Relaxed structures from a DFT study of these cases:
- an O vacancy with added N near the interface of amorphous Al2O3 on amorphous InGaZnO4
- an O vacancy near the interface of amorphous Al2O3 on amorphous InGaZnO4

They can include metastable forms and reference structures, such as a clean host or a free molecule. Learned potentials proposed many of the starting structures, and made any amorphous part.

A periodic cell (Al52Ga20In20NO157Zn20, charge +1), relaxed in HSE06:
270
Lattice="11 0 0 0 11 0 0 0 25.6374" pbc="T T T"
Ga 8.387 3.784 0.146
O 10.677 9.329 0.3
O 7.441 9.451 0.258
In 2.552 4.016 0.437
Zn 6.722 0.208 0.635
O 5.782 7.101 0.575
Zn 3.493 0.574 0.691
O 9.082 5.356 0.996
O 5.812 3.197 1.141
Ga 5.699 5.225 1.064
In 3.72 7.524 1.056
O 1.612 7.613 1.067
O 3.861 5.374 1.3
O 0.176 0.888 1.393
In 10.986 6.273 1.375
O 9.002 2.737 1.543
In 8.98 8.968 1.456
Zn 1.331 9.504 1.506
O 3.244 9.797 1.501
O 2.925 2.245 1.594
Zn 10.9 2.948 1.611
O 5.507 0.363 2.143
O 0.919 4.482 2.148
Ga 5.792 2.106 2.564
O 9.534 7.464 2.746
O 8.7 10.582 2.718
O 6.39 5.569 2.847
Zn 8.391 5.653 2.827
Ga 10.377 0.31 2.952
O 4.391 7.764 3.072
Ga 2.878 2.052 3.401
O 0.393 9.72 3.36
In 4.296 9.937 3.368
Zn 8.786 2.818 3.483
O 1.028 6.723 3.606
O 7.104 1.967 3.844
O 4.603 2.72 3.86
Zn 4.988 4.739 3.995
Ga 1.346 4.865 3.953
Ga 10.77 8.011 4.029
O 2.924 0.37 4.08
O 10.176 1.575 4.231
O 9.189 4.536 4.224
Zn 2.892 7.156 4.193
In 6.076 7.44 4.348
O 6.102 9.517 4.336
O 1.694 3.016 4.366
O 3.181 5.236 4.537
In 7.564 10.963 4.51
Zn 1.608 10.191 4.91
O 2.971 8.833 5.109
O 7.888 7.021 5.184
Ga 5.706 2.413 5.509
O 6.146 4.222 5.532
Zn 0.081 2.75 5.596
O 0.784 4.851 5.816
O 10.746 8.129 5.812
In 8.216 5.067 5.938
O 8.916 10.184 5.879
O 6.663 0.989 6.144
O 5.068 6.84 6.106
In 2.73 3.982 6.295
O 4.102 2.279 6.526
Zn 0.307 6.46 6.719
O 0.986 10.677 6.72
In 8.747 8.252 6.75
In 3.898 8.288 6.923
Zn 2.745 0.862 7.053
O 1.447 2.491 7.137
O 9.717 2.467 7.094
In 9.951 0.37 7.215
O 4.223 10.358 7.337
Zn 5.593 5.366 7.365
O 9.443 6.266 7.378
O 1.836 7.547 7.587
O 7.435 4.446 7.771
Ga 0.906 9.14 7.777
In 6.373 10.846 7.84
O 3.922 4.466 7.936
O 7.034 8.833 7.872
In 8.022 2.571 8.514
Ga 4.321 2.703 8.491
O 10.191 8.942 8.459
O 8.347 0.391 8.579
O 6.005 1.932 8.668
In 0.224 3.045 8.745
Zn 8.549 5.535 8.996
O 4.21 8.294 9.049
O 3.261 1.158 9.05
Ga 3.853 10.182 9.218
O 10.858 0.995 9.307
O 5.886 6.055 9.276
O 1.959 9.7 9.291
O 9.448 3.832 9.609
Zn 2.252 7.562 9.583
In 6.279 8.091 9.647
Zn 1.583 0.484 9.972
O 1.601 3.901 10.007
O 5.582 10.447 9.953
Ga 9.982 7.976 10.069
O 8.319 7.092 10.197
O 4.45 3.399 10.346
Ga 4.669 5.257 10.372
O 0.457 6.957 10.399
In 9.309 0.266 10.549
Zn 5.957 1.472 10.587
O 7.902 1.814 10.721
O 3.177 6.379 10.784
Ga 2.795 2.999 11.158
O 9.738 9.387 11.29
O 2.058 1.382 11.58
In 1.192 5.352 11.609
In 9.149 3.13 11.679
O 3.394 9.317 11.819
O 5.399 5.897 12.027
Zn 7.494 6.379 11.967
Ga 4.21 7.485 11.987
O 5.912 8.423 11.964
Zn 5.059 10.318 12.213
O 5.169 1.235 12.297
O 10.95 3.705 12.293
O 10.077 1.039 12.487
O 2.805 4.195 12.525
O 8.088 4.667 12.48
Ga 0.884 1.231 12.96
Ga 9.808 8.916 13.085
O 8.297 7.787 13.239
Ga 2.301 9.113 13.307
Zn 4.333 4.843 13.433
O 0.55 8.273 13.415
O 3.252 7.35 13.523
Ga 5.943 2.015 13.719
O 0.62 5.606 13.659
O 7.802 2.201 13.8
Ga 6.679 8.461 13.788
O 1.502 10.745 13.862
O 5.87 3.821 14.045
Al 0.059 3.999 14.091
Al 7.732 4.079 14.101
O 6.276 10.212 14.06
O 0.841 2.408 14.331
O 9.526 9.997 14.545
Al 0.666 6.987 14.648
In 9.297 1.106 14.792
O 9.426 3.828 14.863
O 7.455 5.584 15.081
O 3.075 9.233 15.105
O 5.74 7.611 15.234
O 4.123 5.689 15.346
Al 3.636 7.509 15.326
O 5.343 1.451 15.409
O 10.205 7.258 15.579
Al 1.899 10.44 15.608
Al 6.206 10.929 15.671
O 3.059 3.375 15.805
Al 5.817 5.698 15.847
O 1.975 6.768 15.763
O 0.673 4.241 16.041
Al 9.825 8.999 16.001
Al 1.38 2.494 16.07
Al 2.451 5.032 16.067
Al 8.656 6.498 16.051
O 7.848 0.311 16.234
O 2.214 0.975 16.31
O 8.199 8.262 16.345
Al 4.597 2.766 16.413
O 0.444 9.68 16.382
O 10.504 1.879 16.489
Al 9.809 3.581 16.686
O 5.74 4.112 16.807
O 5.548 9.754 16.796
Al 6.526 8.223 16.931
O 8.957 5.162 17.203
O 8.08 2.82 17.251
O 3.973 7.674 17.271
O 6.672 6.396 17.381
Al 7.3 4.345 17.62
O 2.725 10.158 17.73
Al 7.918 1.159 17.784
O 2.504 5.202 17.837
Al 4.196 9.32 17.83
O 4.274 1.922 17.917
Al 2.626 1.033 18.141
O 1.528 2.571 18.06
Al 0.985 9.579 18.093
Al 2.741 6.872 18.288
O 10.321 3.522 18.538
O 1.371 7.922 18.53
O 10.221 9.099 18.616
O 6.499 0.535 18.657
Al 10.893 1.798 18.67
Al 1.176 4.291 18.661
O 6.781 8.505 18.71
O 9.332 0.832 18.791
O 0.867 0.214 18.854
O 0.146 5.715 19.026
Al 7.248 6.799 19.133
O 7.512 4.729 19.339
Al 9.467 5.042 19.295
Al 10.72 7.439 19.292
Al 5.103 1.486 19.439
O 8.975 6.828 19.352
O 4.602 9.356 19.611
Al 9.533 10.319 19.685
Al 6.426 9.973 19.788
O 3.376 0.845 19.887
O 3.524 6.738 19.878
O 1.967 4.209 20.314
O 6.001 6.389 20.327
O 5.974 2.817 20.378
O 0.475 1.928 20.498
O 8.036 10.178 20.514
Al 0.992 0.2 20.734
Al 4.906 7.766 20.675
Al 6.163 4.636 20.754
O 2.065 9.732 20.809
O 5.622 0.354 20.912
Al 3.752 10.402 20.938
Al 3.012 5.472 20.985
O 0.13 7.494 21.011
O 9.722 4.751 21.087
O 10.476 10.367 21.129
O 6.262 8.778 21.435
Al 1.356 3.033 21.49
O 4.413 4.567 21.6
Al 6.538 1.716 21.708
Al 1.715 8.162 21.736
Al 0.124 5.821 21.81
O 3.693 8.291 21.927
O 1.932 6.319 22.081
Al 7.678 9.552 22.11
O 8.238 2.165 22.214
Al 8.791 3.895 22.326
O 7.219 4.743 22.255
O 1.073 0.383 22.549
O 2.732 2.427 22.483
O 0.589 4.106 22.615
O 3.879 10.894 22.739
Al 4.161 3.377 22.887
Al 10.75 10.138 22.909
O 9.147 9.101 23.011
O 7.111 0.015 23.107
O 5.619 2.379 23.074
Al 2.518 0.845 23.307
O 0.893 8.7 23.319
O 10.29 6.157 23.37
O 5.265 6.467 23.422
Al 4.282 7.844 23.508
Al 6.746 5.706 23.671
Al 5.365 10.796 23.687
Al 8.415 1.222 23.756
Al 9.451 7.591 23.907
O 10.031 0.556 24.139
O 9.292 3.816 24.076
Al 0.001 4.474 24.217
O 7.74 7.13 24.167
O 5.408 9.094 24.183
O 4.078 3.52 24.642
O 3.032 7.694 24.664
Al 1.273 7.485 24.8
O 2.023 0.669 24.954
Al 5.718 2.646 24.988
O 5.114 0.818 25.115
O 7.485 1.891 25.104
O 6.729 4.565 25.068
O 1.103 5.572 25.139
Al 6.589 8.14 25.1
Al 0.362 1.185 25.27
O 0.555 3.003 25.275
N 10.425 7.908 25.47

A periodic cell (Al52Ga20In20NO157Zn20, net moment 1 μB), relaxed in HSE06:
270
Lattice="11 0 0 0 11 0 0 0 25.6374" pbc="T T T"
O 7.536 9.472 0.231
O 0.254 9.85 0.206
Ga 8.331 3.779 0.292
In 2.606 3.956 0.5
Zn 6.891 0.232 0.643
O 5.715 7.186 0.629
Zn 3.528 0.544 0.668
Ga 5.705 5.304 1.076
O 9.03 5.353 1.062
In 3.614 7.521 1.068
O 1.455 7.696 1.139
In 9.341 8.999 1.098
O 5.832 3.219 1.169
In 0.013 6.142 1.217
O 3.856 5.395 1.304
O 3.038 2.204 1.639
O 9.09 2.711 1.609
Zn 0.009 2.858 1.605
O 3.341 9.808 1.583
O 0.366 0.911 1.701
Zn 1.454 9.619 1.815
O 0.934 4.447 2.205
O 5.809 0.286 2.321
O 8.808 10.52 2.502
Ga 5.835 2.104 2.567
O 9.645 7.493 2.613
O 6.408 5.565 2.86
Zn 8.465 5.784 2.934
Ga 10.375 0.255 3.087
O 4.325 7.699 3.08
Ga 2.868 2.018 3.443
Zn 8.874 2.848 3.523
O 0.424 9.7 3.5
In 4.287 9.877 3.458
O 1.077 6.7 3.709
O 7.188 2.034 3.812
O 4.623 2.662 3.879
Zn 5.019 4.675 3.985
Ga 1.372 4.858 3.983
Ga 10.762 7.96 4.001
O 2.923 0.342 4.128
In 7.396 10.899 4.148
O 9.307 4.541 4.275
Zn 2.903 7.108 4.259
In 6.034 7.332 4.313
O 1.667 2.993 4.388
O 6.035 9.389 4.418
O 10.131 1.436 4.476
O 3.23 5.172 4.569
Zn 1.63 10.177 5.033
O 7.891 6.905 5.071
O 2.98 8.818 5.129
Ga 5.707 2.398 5.516
O 6.183 4.196 5.533
O 8.762 10.06 5.522
Zn 0.141 2.949 5.683
O 10.653 8.113 5.791
O 6.583 0.875 5.949
O 0.87 4.904 5.894
In 8.254 5.001 5.971
O 5.054 6.832 6.133
In 2.8 4.027 6.38
In 9.781 0.535 6.497
O 4.141 2.314 6.59
In 8.672 8.228 6.614
O 0.836 10.736 6.726
Zn 0.293 6.524 6.753
In 3.869 8.292 6.942
O 9.734 2.596 7.033
Zn 2.742 0.934 7.124
O 1.498 2.534 7.201
O 4.16 10.388 7.303
Zn 5.639 5.397 7.396
O 9.411 6.293 7.393
O 1.745 7.686 7.624
In 6.374 10.818 7.68
O 7.435 4.432 7.798
O 7.065 8.818 7.829
Ga 0.822 9.298 7.911
O 3.996 4.489 8.008
O 8.445 0.421 8.159
In 8.092 2.554 8.515
Ga 4.418 2.715 8.567
O 10.135 9.051 8.647
O 6.086 1.889 8.66
In 0.25 3.017 8.824
Zn 8.562 5.505 9.03
O 4.203 8.327 9.037
O 3.339 1.165 9.12
Ga 3.89 10.22 9.196
O 5.917 6.111 9.288
O 1.976 9.767 9.346
O 10.972 1.09 9.553
O 9.445 3.785 9.641
Zn 2.256 7.602 9.592
In 6.296 8.139 9.657
O 5.702 10.385 9.795
O 1.666 3.902 10.025
In 9.37 10.929 9.998
Zn 1.673 0.506 10.147
O 8.329 7.056 10.234
Ga 9.987 7.906 10.153
O 4.514 3.437 10.38
Ga 4.699 5.295 10.379
O 0.487 6.927 10.404
Zn 6.141 1.239 10.562
O 8.091 1.502 10.597
O 3.218 6.429 10.775
Ga 2.865 3.026 11.197
O 9.745 9.373 11.313
In 1.19 5.328 11.614
O 2.176 1.42 11.72
In 9.191 2.845 11.746
O 3.38 9.366 11.861
O 5.44 5.936 12.04
Zn 7.541 6.273 11.981
Ga 4.221 7.521 11.993
O 5.89 8.487 11.961
O 5.253 1.218 12.245
O 10.939 3.701 12.269
O 8.108 4.517 12.401
Zn 4.99 10.333 12.42
O 2.84 4.264 12.522
O 10.13 1.09 12.796
Ga 0.951 1.273 13.072
Ga 9.79 8.94 13.114
O 8.294 7.758 13.218
Ga 2.285 9.118 13.348
Zn 4.351 4.9 13.447
O 0.541 8.284 13.435
O 3.264 7.362 13.526
Ga 5.936 2.038 13.7
O 0.597 5.62 13.653
O 7.787 2.185 13.785
Ga 6.684 8.439 13.77
O 1.538 10.756 13.932
O 5.872 3.839 14.031
Al 0.06 4.005 14.056
Al 7.752 4.059 14.066
O 6.243 10.187 14.08
O 1.015 2.546 14.343
O 9.482 9.939 14.602
Al 0.65 6.987 14.661
In 9.306 1.069 14.794
O 9.443 3.825 14.846
O 7.47 5.58 15.044
O 3.111 9.234 15.123
O 5.745 7.607 15.227
Al 3.645 7.51 15.337
O 5.317 1.452 15.383
O 4.129 5.703 15.358
O 10.201 7.241 15.612
Al 1.95 10.443 15.675
Al 6.185 10.934 15.679
Al 5.832 5.688 15.829
O 1.976 6.78 15.758
O 3.077 3.413 15.851
Al 1.408 2.536 16.092
O 0.67 4.277 16.113
Al 2.453 5.056 16.101
Al 8.639 6.495 16.059
Al 9.83 8.976 16.059
O 7.824 0.321 16.223
O 2.241 1.01 16.321
Al 4.599 2.766 16.421
O 8.19 8.249 16.371
O 0.462 9.669 16.383
O 10.53 1.884 16.457
Al 9.829 3.585 16.665
O 5.751 4.103 16.783
O 5.532 9.752 16.799
Al 6.51 8.217 16.932
O 8.08 2.816 17.241
O 8.931 5.151 17.201
O 3.959 7.669 17.297
O 6.656 6.39 17.365
Al 7.288 4.329 17.622
O 2.72 10.169 17.694
Al 7.899 1.163 17.774
Al 4.183 9.317 17.839
O 4.292 1.94 17.934
O 2.519 5.221 17.87
Al 2.629 1.065 18.15
O 1.534 2.589 18.069
Al 0.977 9.589 18.094
Al 2.727 6.886 18.335
O 10.318 3.522 18.5
O 6.482 0.546 18.641
Al 10.886 1.803 18.646
Al 1.143 4.317 18.635
O 1.37 7.956 18.575
O 10.187 9.1 18.572
O 9.325 0.824 18.749
O 6.728 8.494 18.713
O 0.866 0.217 18.833
O 0.112 5.758 18.899
Al 7.201 6.785 19.147
Al 9.455 5.055 19.215
O 7.463 4.747 19.333
O 8.936 6.838 19.337
Al 10.688 7.446 19.284
Al 5.114 1.517 19.471
O 4.542 9.359 19.621
Al 9.479 10.317 19.652
Al 6.372 9.976 19.776
O 3.331 0.896 19.887
O 3.462 6.746 19.941
O 1.866 4.257 20.347
O 0.447 1.929 20.45
O 5.949 6.392 20.352
O 5.984 2.808 20.453
O 7.984 10.193 20.489
Al 0.97 0.214 20.717
Al 4.844 7.775 20.721
Al 6.148 4.628 20.785
O 2.058 9.769 20.846
O 5.562 0.361 20.873
O 9.77 4.707 20.945
Al 3.748 10.477 20.938
O 0.097 7.483 21.011
Al 2.947 5.484 21.052
O 10.44 10.387 21.079
O 6.193 8.796 21.435
Al 1.294 3.014 21.479
O 4.368 4.571 21.629
Al 6.591 1.671 21.814
Al 0.055 5.786 21.811
Al 1.659 8.181 21.763
O 3.615 8.253 21.99
O 1.825 6.294 22.148
Al 7.574 9.641 22.11
O 8.257 2.348 22.251
O 7.178 4.85 22.302
Al 8.866 4.205 22.39
O 0.988 0.483 22.529
O 2.681 2.466 22.512
O 0.442 3.997 22.644
O 3.853 10.945 22.744
Al 4.139 3.373 22.914
O 9.046 9.101 22.944
Al 10.607 10.242 22.861
O 6.974 0.113 22.996
O 5.604 2.403 23.124
O 9.763 5.949 23.075
Al 2.455 0.856 23.304
O 0.782 8.871 23.266
O 5.009 6.425 23.595
Al 4.151 7.904 23.609
Al 6.564 5.756 23.703
Al 9.235 7.489 23.693
Al 5.335 10.838 23.716
Al 8.695 1.725 23.866
O 7.541 7.187 24.125
O 9.981 0.521 24.171
O 9.316 3.545 24.196
O 5.351 9.13 24.22
Al 0.108 3.918 24.336
O 4.068 3.483 24.681
O 2.855 8.029 24.756
O 2.126 0.506 24.957
Al 5.715 2.639 25.018
Al 1.091 8.362 24.995
O 6.716 4.628 25.113
O 5.177 0.812 25.207
O 7.499 1.957 25.174
O 1.005 5.11 25.247
N 10.23 7.686 25.247
Al 6.546 8.227 25.167
O 0.56 2.539 25.322
Al 0.411 0.706 25.473

A periodic cell (Al52Ga20In20NO157Zn20, charge -1), relaxed in HSE06:
270
Lattice="11 0 0 0 11 0 0 0 25.6374" pbc="T T T"
O 7.527 9.477 0.241
Ga 8.272 3.694 0.336
O 0.36 9.96 0.255
In 2.602 3.962 0.488
Zn 6.92 0.239 0.648
O 5.685 7.182 0.618
Zn 3.559 0.554 0.668
In 10.901 6.158 1.042
In 9.397 9.001 1.018
O 8.92 5.247 1.117
Ga 5.719 5.312 1.069
In 3.576 7.496 1.076
O 5.914 3.224 1.172
O 1.46 7.703 1.206
O 3.87 5.37 1.319
O 3.101 2.233 1.636
O 9.083 2.607 1.629
Zn 10.983 2.918 1.631
O 3.371 9.844 1.602
O 0.444 1.002 1.767
Zn 1.489 9.604 1.846
O 0.871 4.538 2.18
O 5.842 0.298 2.338
O 8.833 10.525 2.469
Ga 5.82 2.115 2.573
O 9.602 7.496 2.633
O 6.39 5.579 2.874
Zn 8.474 5.795 2.955
Ga 10.386 0.282 3.057
O 4.311 7.706 3.084
Ga 2.844 2.027 3.425
Zn 8.859 2.848 3.522
O 0.418 9.721 3.512
In 4.287 9.888 3.474
O 7.16 2.064 3.843
O 1.076 6.738 3.837
O 4.607 2.676 3.88
Zn 4.995 4.684 3.97
Ga 1.339 4.894 3.96
Ga 10.734 7.981 3.986
In 7.402 10.902 4.11
O 2.931 0.372 4.161
O 1.629 3.019 4.333
O 9.308 4.523 4.302
Zn 2.905 7.127 4.279
In 6.028 7.332 4.292
O 6.042 9.39 4.416
O 10.112 1.43 4.486
O 3.213 5.175 4.57
Zn 1.62 10.189 5.025
O 7.871 6.896 5.084
O 2.993 8.851 5.139
Ga 5.72 2.404 5.493
O 6.162 4.214 5.544
O 8.728 10.062 5.519
Zn 0.123 2.956 5.652
O 10.629 8.143 5.797
O 6.581 0.874 5.943
O 0.857 4.888 5.907
In 8.24 4.999 5.976
O 5.047 6.843 6.128
In 2.793 4.032 6.364
In 9.772 0.53 6.473
O 4.152 2.324 6.586
In 8.651 8.226 6.596
Zn 0.283 6.533 6.704
O 0.825 10.738 6.728
In 3.869 8.298 6.941
O 9.746 2.589 7.047
Zn 2.758 0.934 7.093
O 1.504 2.518 7.171
O 4.168 10.395 7.306
Zn 5.626 5.39 7.37
O 9.403 6.298 7.392
O 1.741 7.687 7.617
In 6.375 10.82 7.668
O 7.431 4.422 7.806
O 7.065 8.823 7.837
Ga 0.813 9.293 7.896
O 3.983 4.493 8.01
O 8.447 0.419 8.151
In 8.097 2.548 8.511
Ga 4.418 2.715 8.55
O 6.087 1.885 8.662
O 10.138 9.063 8.669
In 0.251 3.012 8.788
Zn 8.568 5.502 9.021
O 4.197 8.331 9.039
O 3.336 1.169 9.114
Ga 3.887 10.226 9.192
O 5.91 6.114 9.27
O 1.972 9.769 9.337
O 10.964 1.111 9.585
O 9.451 3.782 9.64
Zn 2.249 7.603 9.582
In 6.29 8.137 9.65
O 5.695 10.383 9.804
O 1.658 3.892 10.014
In 9.375 10.915 9.979
Zn 1.67 0.51 10.133
O 8.328 7.048 10.236
Ga 9.984 7.902 10.157
O 4.513 3.434 10.371
Ga 4.691 5.292 10.352
O 0.485 6.926 10.411
Zn 6.143 1.239 10.557
O 8.096 1.49 10.597
O 3.213 6.425 10.765
Ga 2.862 3.019 11.182
O 9.739 9.369 11.32
In 1.188 5.319 11.604
O 2.184 1.411 11.717
In 9.21 2.837 11.725
O 3.38 9.356 11.861
O 5.439 5.927 12.021
Zn 7.54 6.26 11.972
Ga 4.22 7.512 11.983
O 5.89 8.479 11.96
O 5.257 1.212 12.242
O 10.95 3.69 12.271
O 8.118 4.505 12.394
Zn 4.997 10.326 12.4
O 2.839 4.257 12.512
O 10.137 1.087 12.805
Ga 0.96 1.265 13.071
Ga 9.791 8.932 13.116
O 8.296 7.749 13.218
Ga 2.289 9.11 13.349
Zn 4.354 4.894 13.432
O 0.544 8.279 13.439
O 3.271 7.351 13.522
O 0.592 5.615 13.647
Ga 5.939 2.031 13.699
O 7.786 2.175 13.791
Ga 6.685 8.431 13.766
O 1.547 10.749 13.936
O 5.876 3.835 14.021
Al 0.07 3.995 14.058
Al 7.761 4.047 14.058
O 6.248 10.181 14.077
O 1.03 2.538 14.341
O 9.491 9.931 14.605
Al 0.651 6.977 14.66
In 9.31 1.063 14.794
O 9.45 3.81 14.842
O 7.477 5.572 15.034
O 3.117 9.223 15.12
O 5.749 7.599 15.222
Al 3.652 7.5 15.335
O 5.32 1.445 15.381
O 4.137 5.693 15.353
O 10.204 7.232 15.616
O 1.982 6.769 15.749
Al 1.96 10.433 15.68
Al 6.189 10.925 15.677
Al 5.84 5.678 15.821
O 3.086 3.406 15.851
Al 1.418 2.528 16.092
O 0.678 4.27 16.1
Al 2.461 5.049 16.099
Al 8.637 6.489 16.061
Al 9.838 8.969 16.064
O 7.828 0.311 16.222
O 2.252 1.002 16.321
Al 4.606 2.756 16.423
O 8.194 8.245 16.367
O 0.47 9.661 16.386
O 10.538 1.875 16.453
Al 9.834 3.575 16.661
O 5.76 4.094 16.776
O 5.533 9.743 16.793
Al 6.515 8.211 16.93
O 8.085 2.8 17.24
O 8.933 5.136 17.191
O 3.965 7.659 17.297
O 6.667 6.385 17.353
Al 7.295 4.313 17.62
O 2.73 10.158 17.688
Al 7.904 1.147 17.777
Al 4.194 9.306 17.849
O 4.301 1.932 17.935
O 2.525 5.216 17.866
O 1.542 2.586 18.062
Al 0.987 9.583 18.099
Al 2.636 1.056 18.154
Al 2.738 6.878 18.344
O 10.323 3.514 18.491
O 6.489 0.529 18.639
Al 10.892 1.794 18.644
Al 1.149 4.311 18.637
O 1.377 7.946 18.565
O 10.196 9.098 18.574
O 9.332 0.811 18.749
O 6.732 8.487 18.708
O 0.877 0.214 18.827
O 0.114 5.752 18.88
Al 7.203 6.778 19.144
Al 9.459 5.049 19.211
O 7.467 4.743 19.324
O 8.941 6.833 19.317
Al 10.694 7.439 19.28
Al 5.124 1.502 19.475
O 4.547 9.343 19.626
Al 9.483 10.307 19.664
Al 6.377 9.957 19.797
O 3.343 0.882 19.883
O 3.464 6.74 19.951
O 1.869 4.255 20.34
O 5.947 6.383 20.34
O 0.451 1.927 20.435
O 5.994 2.797 20.447
O 7.992 10.169 20.5
Al 0.97 0.212 20.723
Al 4.846 7.76 20.748
Al 6.15 4.618 20.786
O 2.054 9.766 20.831
O 5.57 0.348 20.868
O 9.772 4.705 20.932
Al 3.748 10.461 20.945
O 0.103 7.481 21.002
Al 2.943 5.48 21.062
O 10.441 10.391 21.09
O 6.204 8.78 21.434
Al 1.292 3.01 21.472
O 4.372 4.566 21.618
Al 6.606 1.656 21.82
Al 0.044 5.793 21.815
Al 1.65 8.192 21.781
O 3.608 8.273 21.997
O 1.819 6.293 22.149
Al 7.594 9.609 22.132
O 8.265 2.347 22.248
O 7.173 4.856 22.293
Al 8.872 4.235 22.401
O 1.002 0.5 22.521
O 2.692 2.479 22.487
O 0.431 3.985 22.629
O 3.863 10.95 22.741
Al 4.148 3.374 22.909
Al 10.605 10.243 22.883
O 6.971 0.093 22.987
O 9.057 9.07 22.972
O 5.609 2.399 23.112
O 9.738 5.936 23.054
Al 2.471 0.877 23.291
O 0.798 8.903 23.264
O 4.994 6.444 23.55
Al 4.118 7.914 23.632
Al 6.547 5.767 23.693
Al 5.341 10.838 23.726
Al 9.264 7.456 23.801
Al 8.739 1.747 23.861
O 7.532 7.18 24.148
O 10.003 0.529 24.172
O 9.319 3.549 24.198
O 5.335 9.132 24.231
Al 0.11 3.906 24.324
O 4.072 3.48 24.674
O 2.813 8.034 24.771
O 2.179 0.607 24.953
Al 5.73 2.667 25.002
Al 1.016 8.403 25.032
O 6.661 4.604 25.069
O 5.208 0.827 25.21
O 7.517 1.964 25.156
O 1.052 5.084 25.195
Al 6.54 8.234 25.18
O 0.54 2.556 25.349
N 10.271 7.647 25.292
Al 0.474 0.745 25.524
